Relaxed structures: Cmc21 WP2(021) on P42/mnm MgH2(110)

4 cells of WP2(021) on 5 of MgH2(110), with [100] along [1-10]; the film is strained by +0.0% and −0.4% in the plane and +0.3% along its normal. The learned potential PET-MAD placed the film on the substrate, for up to three pairs of terminations. DFT then relaxed up to 6 Å on each side of the interface, with the rest of the substrate held and the rest of the film rigid, and the same atoms of each slab alone.

The interface (120 H, 60 Mg, 64 P and 32 W atoms), relaxed in r2SCAN+rVV10:
276
Lattice="0 6.3181 0 -14.9384 0 0 0 0 48" pbc="T T F"
H -14.927 6.309 7.152
H -11.939 6.309 7.152
H -8.951 6.309 7.152
H -5.964 6.309 7.152
H -2.976 6.309 7.152
Mg -13.435 6.31 8.249
Mg -10.447 6.31 8.249
Mg -7.459 6.31 8.249
Mg -4.472 6.31 8.249
Mg -1.484 6.31 8.249
H -13.441 1.965 8.384
H -10.453 1.965 8.384
H -7.466 1.965 8.384
H -4.478 1.965 8.384
H -1.49 1.965 8.384
H -13.441 4.335 8.363
H -10.454 4.335 8.363
H -7.466 4.335 8.363
H -4.478 4.335 8.363
H -1.491 4.335 8.363
Mg -14.934 3.152 8.61
Mg -11.946 3.152 8.61
Mg -8.959 3.152 8.61
Mg -5.971 3.152 8.61
Mg -2.983 3.152 8.61
H -11.95 6.309 9.666
H -8.962 6.309 9.666
H -5.975 6.309 9.666
H -2.987 6.309 9.666
H 0.001 6.309 9.666
H -11.949 3.158 10.453
H -8.962 3.158 10.453
H -5.974 3.158 10.453
H -2.986 3.158 10.453
H 0.001 3.158 10.453
H -13.444 1.239 11.649
H -10.456 1.239 11.649
H -7.468 1.239 11.649
H -4.481 1.239 11.649
H -1.493 1.239 11.649
Mg -14.937 6.312 11.582
Mg -11.949 6.312 11.582
Mg -8.961 6.312 11.582
Mg -5.973 6.312 11.582
Mg -2.986 6.312 11.582
Mg -13.445 3.153 11.688
Mg -10.457 3.153 11.688
Mg -7.469 3.153 11.688
Mg -4.482 3.153 11.688
Mg -1.494 3.153 11.688
H -13.444 5.068 11.656
H -10.456 5.068 11.656
H -7.468 5.068 11.656
H -4.481 5.068 11.656
H -1.493 5.068 11.656
H -11.951 3.159 12.865
H -8.963 3.159 12.865
H -5.975 3.159 12.865
H -2.988 3.159 12.865
H 0 3.159 12.865
H -11.951 0 13.558
H -8.963 0 13.558
H -5.975 0 13.558
H -2.988 0 13.558
H 0 0 13.558
Mg -13.445 0 14.791
Mg -10.457 0 14.791
Mg -7.469 0 14.791
Mg -4.481 0 14.791
Mg -1.494 0 14.791
H -13.445 1.926 14.791
H -10.457 1.926 14.791
H -7.469 1.926 14.791
H -4.481 1.926 14.791
H -1.494 1.926 14.791
Mg -11.951 3.159 14.791
Mg -8.963 3.159 14.791
Mg -5.975 3.159 14.791
Mg -2.988 3.159 14.791
Mg 0 3.159 14.791
H -13.445 4.392 14.791
H -10.457 4.392 14.791
H -7.469 4.392 14.791
H -4.481 4.392 14.791
H -1.494 4.392 14.791
H -11.951 0 16.024
H -8.963 0 16.024
H -5.975 0 16.024
H -2.988 0 16.024
H 0 0 16.024
H -11.951 3.159 16.717
H -8.963 3.159 16.717
H -5.975 3.159 16.717
H -2.988 3.159 16.717
H 0 3.159 16.717
Mg -11.951 0 17.95
Mg -8.963 0 17.95
Mg -5.975 0 17.95
Mg -2.988 0 17.95
Mg 0 0 17.95
H -13.445 1.233 17.95
H -10.457 1.233 17.95
H -7.469 1.233 17.95
H -4.481 1.233 17.95
H -1.494 1.233 17.95
Mg -13.445 3.159 17.95
Mg -10.457 3.159 17.95
Mg -7.469 3.159 17.95
Mg -4.481 3.159 17.95
Mg -1.494 3.159 17.95
H -13.445 5.085 17.95
H -10.457 5.085 17.95
H -7.469 5.085 17.95
H -4.481 5.085 17.95
H -1.494 5.085 17.95
H -11.951 3.159 19.183
H -8.963 3.159 19.183
H -5.975 3.159 19.183
H -2.988 3.159 19.183
H 0 3.159 19.183
H -11.951 0 19.876
H -8.963 0 19.876
H -5.975 0 19.876
H -2.988 0 19.876
H 0 0 19.876
Mg -2.971 3.156 21.025
Mg -4.491 0.026 21.101
H -13.435 1.89 21.085
H -10.449 1.931 21.097
H -4.5 1.948 21.053
H -1.489 1.907 21.094
Mg -14.915 3.094 21.128
Mg -11.97 3.145 21.108
Mg -8.995 3.168 21.054
Mg -5.934 3.199 21.062
H -13.472 4.356 21.125
H -10.45 4.395 21.119
H -4.477 4.416 21.054
H -1.457 4.361 21.118
Mg -1.483 6.293 21.114
Mg -10.492 0.004 21.203
Mg -7.471 0.056 21.169
H -7.45 1.994 21.187
Mg -13.423 6.284 21.179
H -7.467 4.411 21.288
H -3.033 0.025 22.273
H -0.004 0.022 22.323
H -8.955 0.128 22.422
H -5.953 0.065 22.397
H -11.956 6.225 22.446
H -3.03 3.132 22.846
H -11.973 3.054 22.988
H -9.046 3.242 23.002
H -5.82 3.329 23.051
H -14.874 2.921 23.18
H -1.593 5.037 23.8
Mg -7.454 3.47 23.858
Mg -1.577 3.176 24.03
H -1.545 1.165 24.139
H -4.381 1.33 24.199
H -7.375 1.587 24.186
Mg -4.317 3.231 24.184
Mg -10.507 3.283 24.19
H -13.702 4.804 24.202
Mg -0.087 6.145 24.228
Mg -2.976 6.298 24.165
H -10.286 5.247 24.329
H -7.391 5.296 24.333
Mg -9.011 0.329 24.387
Mg -5.924 0.262 24.416
H -13.472 0.959 24.4
H -4.498 5.191 24.354
H -10.571 1.417 24.533
Mg -13.277 2.903 24.455
Mg -12.117 5.801 24.823
H -2.919 3.272 25.298
H -11.823 3.826 25.283
H -8.791 3.719 25.537
H -1.107 2.18 25.731
H -5.439 3.877 25.964
P -8.3 0.725 26.844
P -0.711 5.524 26.798
P -8.32 3.853 26.95
P -6.099 0.711 27.038
P -0.629 2.345 27.06
P -13.409 2.356 27.093
P -13.434 5.54 27.129
P -6.136 3.866 27.226
P -3.404 5.487 28.275
P -10.9 0.736 28.389
P -3.378 2.338 28.368
P -10.886 3.883 28.377
W -1.566 0.741 28.585
W -9.06 2.281 28.604
W -1.56 3.954 28.575
W -9.069 5.468 28.587
W -5.773 2.293 28.995
W -13.256 3.918 29.036
W -5.794 5.469 28.997
W -13.262 0.771 29.06
P -7.538 0.72 29.81
P -0.078 2.347 29.841
P -7.536 3.889 29.819
P -0.069 5.497 29.825
P -4.731 0.73 30.68
P -12.203 2.334 30.68
P -4.733 3.899 30.662
P -12.207 5.491 30.677
P -2.599 0.747 30.867
P -10.077 2.317 30.88
P -2.603 3.912 30.863
P -10.076 5.492 30.874
P -7.594 0.743 31.969
P -0.128 2.328 31.995
P -7.594 3.904 31.987
P -0.128 5.486 31.981
W -13.171 0.743 32.306
W -5.702 2.322 32.306
W -13.171 3.902 32.306
W -5.702 5.481 32.306
W -9.957 0.752 32.777
W -2.487 2.331 32.777
W -9.957 3.911 32.777
W -2.487 5.49 32.777
P -4.239 0.74 33.551
P -11.708 2.319 33.551
P -4.239 3.899 33.551
P -11.708 5.478 33.551
P -1.423 0.738 34.376
P -8.892 2.318 34.376
P -1.423 3.897 34.376
P -8.892 5.477 34.376
P -14.212 0.774 34.578
P -6.743 2.354 34.578
P -14.212 3.933 34.578
P -6.743 5.513 34.578
P -4.274 0.763 35.703
P -11.743 2.343 35.703
P -4.274 3.922 35.703
P -11.743 5.502 35.703
W -9.851 0.753 36.024
W -2.381 2.333 36.024
W -9.851 3.912 36.024
W -2.381 5.492 36.024
W -6.696 0.763 36.483
W -14.165 2.342 36.483
W -6.696 3.922 36.483
W -14.165 5.501 36.483
P -0.947 0.759 37.351
P -8.416 2.339 37.351
P -0.947 3.918 37.351
P -8.416 5.498 37.351
P -13.046 0.761 38.019
P -5.577 2.34 38.019
P -13.046 3.92 38.019
P -5.577 5.499 38.019
P -10.913 0.762 38.248
P -3.444 2.341 38.248
P -10.913 3.921 38.248
P -3.444 5.5 38.248
W -6.509 0.761 39.586
P -1.001 0.758 39.581
W -13.978 2.341 39.586
P -8.47 2.337 39.581
W -6.509 3.92 39.586
P -1.001 3.917 39.581
W -13.978 5.5 39.586
P -8.47 5.496 39.581
W -3.442 0.759 40.042
W -10.911 2.339 40.042
W -3.442 3.918 40.042
W -10.911 5.498 40.042
P -12.578 0.76 40.926
P -5.109 2.34 40.926
P -12.578 3.919 40.926
P -5.109 5.499 40.926

The strained slab of Cmc21 WP2(021) alone (64 P and 32 W atoms), relaxed in r2SCAN+rVV10:
96
Lattice="0 6.3181 0 -14.9384 0 0 0 0 28" pbc="T T F"
P -8.73 0.748 6.866
P -8.486 3.907 6.928
P -0.54 2.331 7.218
P -0.541 5.484 7.216
P -13.269 2.326 7.271
P -13.27 5.488 7.271
P -6.289 3.906 7.361
P -6.642 0.747 7.553
P -3.422 2.316 8.525
P -3.422 5.497 8.525
P -10.855 0.748 8.649
P -10.847 3.907 8.646
W -1.565 0.749 8.822
W -9.038 2.324 8.761
W -1.577 3.908 8.816
W -9.038 5.49 8.761
W -13.264 0.748 9.236
W -5.82 2.325 9.227
W -13.267 3.906 9.232
W -5.82 5.487 9.228
P -0.097 2.331 10.032
P -7.519 3.907 10.035
P -0.097 5.484 10.032
P -7.526 0.748 10.071
P -4.737 0.746 10.874
P -12.217 2.326 10.869
P -4.737 3.905 10.885
P -12.217 5.484 10.869
P -2.604 0.751 11.078
P -10.077 2.332 11.07
P -2.602 3.91 11.077
P -10.077 5.487 11.07
P -7.6 0.749 12.228
P -0.126 2.329 12.191
P -7.601 3.908 12.196
P -0.126 5.487 12.191
W -13.172 0.745 12.521
W -5.703 2.325 12.521
W -13.172 3.904 12.521
W -5.703 5.484 12.521
W -9.958 0.754 12.992
W -2.489 2.334 12.992
W -9.958 3.913 12.992
W -2.489 5.493 12.992
P -4.24 0.743 13.765
P -11.709 2.322 13.765
P -4.24 3.902 13.765
P -11.709 5.481 13.765
P -1.425 0.741 14.591
P -8.894 2.32 14.591
P -1.425 3.9 14.591
P -8.894 5.479 14.591
P -14.213 0.777 14.793
P -6.744 2.356 14.793
P -14.213 3.936 14.793
P -6.744 5.515 14.793
P -4.275 0.766 15.917
P -11.744 2.345 15.917
P -4.275 3.925 15.917
P -11.744 5.505 15.917
W -9.852 0.756 16.239
W -2.383 2.336 16.239
W -9.852 3.915 16.239
W -2.383 5.495 16.239
W -6.697 0.765 16.698
W -14.166 2.345 16.698
W -6.697 3.925 16.698
W -14.166 5.504 16.698
P -0.948 0.762 17.566
P -8.418 2.341 17.566
P -0.948 3.921 17.566
P -8.418 5.501 17.566
P -13.048 0.763 18.233
P -5.579 2.343 18.233
P -13.048 3.922 18.233
P -5.579 5.502 18.233
P -10.915 0.764 18.463
P -3.445 2.344 18.463
P -10.915 3.923 18.463
P -3.445 5.503 18.463
W -6.511 0.764 19.801
P -1.003 0.76 19.796
W -13.98 2.344 19.801
P -8.472 2.34 19.796
W -6.511 3.923 19.801
P -1.003 3.919 19.796
W -13.98 5.503 19.801
P -8.472 5.499 19.796
W -3.444 0.762 20.256
W -10.913 2.341 20.256
W -3.444 3.921 20.256
W -10.913 5.5 20.256
P -12.579 0.763 21.141
P -5.11 2.343 21.141
P -12.579 3.922 21.141
P -5.11 5.502 21.141
